Relaxed crystal structures

Er4ZnIn3 (P4/mmm), relaxed in r2SCAN+rVV10:
{"group": "P4/mmm", "cell": {"a": 3.539, "c": 15.349}, "sites": [["Er", "2g", 0, 0, 0.1095], ["Er", "2g", 0, 0, 0.3691], ["Zn", "1c", 0.5, 0.5, 0], ["In", "1d", 0.5, 0.5, 0.5], ["In", "2h", 0.5, 0.5, 0.2377]]}

ErHgIn2 (Cmcm), relaxed in r2SCAN+rVV10:
{"group": "Cmcm", "cell": {"a": 6.522, "b": 10.997, "c": 5.167}, "sites": [["Er", "4c", 0, 0.1649, 0.25], ["Hg", "4c", 0, 0.678, 0.25], ["In", "8g", 0.2354, 0.4207, 0.25]]}

LiEr3In4 (P4/mmm), relaxed in r2SCAN+rVV10:
{"group": "P4/mmm", "cell": {"a": 3.412, "c": 16.032}, "sites": [["Li", "1a", 0, 0, 0], ["Er", "1b", 0, 0, 0.5], ["Er", "2g", 0, 0, 0.2314], ["In", "2h", 0.5, 0.5, 0.0977], ["In", "2h", 0.5, 0.5, 0.3652]]}

Er2Tl3In3 (Pmmm), relaxed in r2SCAN+rVV10:
{"group": "Pmmm", "cell": {"a": 4.603, "b": 4.662, "c": 9.137}, "sites": [["Er", "2q", 0, 0, 0.2512], ["Tl", "1b", 0.5, 0, 0], ["Tl", "1d", 0.5, 0, 0.5], ["Tl", "1e", 0, 0.5, 0], ["In", "1g", 0, 0.5, 0.5], ["In", "2t", 0.5, 0.5, 0.2535]]}

Er2Mg3In3 (Pmmm), relaxed in r2SCAN+rVV10:
{"group": "Pmmm", "cell": {"a": 4.536, "b": 4.626, "c": 8.871}, "sites": [["Er", "2q", 0, 0, 0.2531], ["Mg", "1e", 0, 0.5, 0], ["Mg", "2t", 0.5, 0.5, 0.2491], ["In", "1b", 0.5, 0, 0], ["In", "1d", 0.5, 0, 0.5], ["In", "1g", 0, 0.5, 0.5]]}

ErNiIn (P-62m), relaxed in r2SCAN+rVV10:
{"group": "P-62m", "cell": {"a": 7.343, "c": 3.688}, "sites": [["Er", "3f", 0.4102, 0, 0], ["Ni", "1a", 0, 0, 0], ["Ni", "2d", "1/3", "2/3", 0.5], ["In", "3g", 0.7443, 0, 0.5]]}

ErNiIn (P-62m), relaxed in PBEsol:
{"group": "P-62m", "cell": {"a": 7.304, "c": 3.691}, "sites": [["Er", "3f", 0.41, 0, 0], ["Ni", "1a", 0, 0, 0], ["Ni", "2d", "1/3", "2/3", 0.5], ["In", "3g", 0.7439, 0, 0.5]]}

ErHgIn2 (P4/mmm), relaxed in r2SCAN+rVV10:
{"group": "P4/mmm", "cell": {"a": 4.522, "c": 4.494}, "sites": [["Er", "1a", 0, 0, 0], ["Hg", "1c", 0.5, 0.5, 0], ["In", "2e", 0, 0.5, 0.5]]}

LiEr3In4 (Im-3m), relaxed in r2SCAN+rVV10:
{"group": "Im-3m", "cell": {"a": 7.298}, "sites": [["Li", "2a", 0, 0, 0], ["Er", "6b", 0, 0.5, 0.5], ["In", "8c", 0.25, 0.25, 0.25]]}
